Relaxed structures: Fm-3m CdF2(110) on Cmcm Ta3N5(001)

2 cells of CdF2(110) on 2 of Ta3N5(001), with [1-10] along [100]; the film is strained by +1.9% and −4.8% in the plane and +1.1% along its normal. The learned potential PET-MAD placed the film on the substrate, for up to three pairs of terminations. DFT then relaxed up to 6 Å on each side of the interface, with the rest of the substrate held and the rest of the film rigid, and the same atoms of each slab alone.

The interface (20 Cd, 40 F, 50 N and 30 Ta atoms), relaxed in r2SCAN+rVV10:
140
Lattice="3.874 0 0 0 10.2404 0 0 0 57.6" pbc="T T F"
N 1.934 2.02 6.975
N 3.871 7.14 6.975
Ta 3.871 1.461 7.24
Ta 1.934 6.581 7.24
N 1.935 4.817 7.697
N 3.872 9.937 7.697
Ta 1.936 3.241 8.8
Ta 3.873 8.361 8.8
N 3.873 2.507 8.91
N 1.936 7.627 8.91
N 1.939 4.658 10.308
N 0.002 9.778 10.308
N 1.937 1.987 10.711
N 3.873 7.107 10.711
Ta 0.002 1.381 10.909
Ta 1.94 6.501 10.909
Ta 1.937 3.752 12.122
Ta 0 8.872 12.122
N 0 3.158 12.262
N 1.937 8.278 12.262
N 0 0.482 12.729
N 1.937 5.602 12.729
Ta 0 2.016 14.073
N 1.937 2.694 14.073
Ta 1.937 7.136 14.073
N 0 7.814 14.073
N 0 0.482 15.417
N 1.937 5.602 15.417
N 0 3.158 15.885
N 1.937 8.278 15.885
Ta 1.937 3.752 16.025
Ta 0 8.872 16.025
Ta 0 1.369 17.258
Ta 1.937 6.489 17.258
N 1.937 1.963 17.398
N 0 7.083 17.398
N 1.937 4.639 17.865
N 0 9.759 17.865
N 0 2.426 19.209
Ta 1.937 3.104 19.209
N 1.937 7.547 19.209
Ta 0 8.224 19.209
N 1.937 4.639 20.553
N 0 9.759 20.553
N 1.937 1.963 21.021
N 0 7.083 21.021
Ta 0 1.369 21.161
Ta 1.937 6.489 21.161
Ta 1.937 3.752 22.394
Ta 0 8.872 22.394
N 0 3.158 22.534
N 1.937 8.278 22.534
N 0 0.482 23.001
N 1.937 5.602 23.001
Ta 0 2.016 24.345
N 1.937 2.694 24.345
Ta 1.937 7.136 24.345
N 0 7.814 24.345
N 0 0.482 25.689
N 1.937 5.602 25.689
N 0 3.158 26.157
N 1.937 8.278 26.157
Ta 1.937 3.752 26.297
Ta 0 8.872 26.297
Ta 0.019 1.38 27.51
Ta 1.917 6.5 27.51
N 1.96 1.972 27.678
N 3.851 7.092 27.678
N 1.927 4.65 28.129
N 0.01 9.77 28.129
N 0.049 2.441 29.478
Ta 1.988 3.164 29.532
N 1.889 7.561 29.478
Ta 3.823 8.284 29.532
N 2.004 4.657 30.851
N 3.808 9.777 30.851
Ta 0.051 1.334 31.218
Ta 1.886 6.455 31.218
N 2.008 1.952 31.285
N 3.803 7.072 31.285
Cd 2.355 3.563 33.004
Cd 3.457 8.683 33.004
F 0.099 1.593 33.193
F 1.838 6.714 33.193
F 0.428 4.472 33.406
F 1.51 9.592 33.407
F 2.408 2.546 34.973
F 3.402 7.667 34.972
Cd 1.122 0.817 35.212
Cd 0.814 5.937 35.211
F 2.723 5.007 35.373
F 3.086 10.129 35.371
F 0.818 2.095 37.061
Cd 2.786 3.426 37.086
F 1.12 7.216 37.06
Cd 3.026 8.547 37.086
F 0.854 4.638 37.154
F 1.086 9.759 37.156
Cd 0.969 0.867 39.012
F 2.905 2.146 39.013
F 2.906 4.71 39.009
Cd 0.969 5.987 39.012
F 2.905 7.266 39.013
F 2.906 9.83 39.009
F 0.969 2.15 40.933
Cd 2.905 3.427 40.935
F 0.968 4.706 40.937
F 0.969 7.27 40.933
Cd 2.905 8.548 40.935
F 0.968 9.826 40.937
Cd 0.969 0.867 42.859
F 2.905 2.146 42.86
F 2.906 4.71 42.856
Cd 0.969 5.987 42.859
F 2.905 7.266 42.86
F 2.906 9.83 42.856
F 0.969 2.15 44.78
Cd 2.905 3.427 44.782
F 0.968 4.706 44.783
F 0.969 7.27 44.78
Cd 2.905 8.548 44.782
F 0.968 9.826 44.783
Cd 0.969 0.869 46.674
F 2.906 2.15 46.706
F 2.907 4.706 46.704
Cd 0.969 5.989 46.674
F 2.906 7.27 46.706
F 2.907 9.826 46.704
F 0.964 2.166 48.576
F 0.968 4.691 48.578
F 0.964 7.287 48.576
F 0.968 9.811 48.578
Cd 2.904 3.429 48.688
Cd 2.904 8.55 48.688
Cd 0.97 0.868 50.403
Cd 0.97 5.989 50.403
F 2.901 2.103 50.574
F 2.912 4.754 50.572
F 2.901 7.223 50.574
F 2.912 9.875 50.572

The strained slab of Fm-3m CdF2(110) alone (20 Cd and 40 F atoms), relaxed in r2SCAN+rVV10:
60
Lattice="3.874 0 0 0 10.2404 0 0 0 30.72" pbc="T T F"
F 0.97 1.919 6.698
F 0.964 4.388 6.698
F 0.97 7.038 6.698
F 0.964 9.509 6.697
Cd 2.904 3.154 6.858
Cd 2.904 8.274 6.857
Cd 0.968 0.593 8.58
Cd 0.967 5.714 8.581
F 2.906 1.857 8.677
F 2.902 4.45 8.676
F 2.905 6.978 8.678
F 2.904 9.57 8.676
F 0.967 1.871 10.549
F 0.966 4.436 10.55
F 0.967 9.557 10.549
Cd 2.904 3.154 10.583
F 0.968 6.994 10.55
Cd 2.904 8.275 10.583
Cd 0.967 0.595 12.475
F 2.904 1.874 12.476
F 2.904 4.438 12.473
Cd 0.967 5.715 12.475
F 2.904 6.994 12.476
F 2.904 9.558 12.473
F 0.967 1.878 14.396
Cd 2.904 3.155 14.399
F 0.967 4.434 14.4
F 0.967 6.998 14.396
Cd 2.904 8.275 14.399
F 0.967 9.554 14.4
Cd 0.967 0.595 16.322
F 2.904 1.874 16.323
F 2.904 4.438 16.32
Cd 0.967 5.715 16.322
F 2.904 6.994 16.323
F 2.904 9.558 16.32
F 0.967 1.878 18.243
Cd 2.904 3.155 18.245
F 0.967 4.434 18.247
F 0.967 6.998 18.243
Cd 2.904 8.275 18.245
F 0.967 9.554 18.247
Cd 0.968 0.597 20.137
Cd 0.968 5.717 20.137
F 2.905 1.878 20.169
F 2.906 4.434 20.167
F 2.905 6.998 20.169
F 2.906 9.554 20.167
F 0.963 1.894 22.04
F 0.967 4.419 22.041
F 0.963 7.014 22.04
F 0.967 9.539 22.041
Cd 2.902 3.157 22.152
Cd 2.902 8.277 22.152
Cd 0.969 0.596 23.866
Cd 0.969 5.716 23.866
F 2.9 1.831 24.038
F 2.911 4.482 24.035
F 2.9 6.951 24.038
F 2.911 9.602 24.035
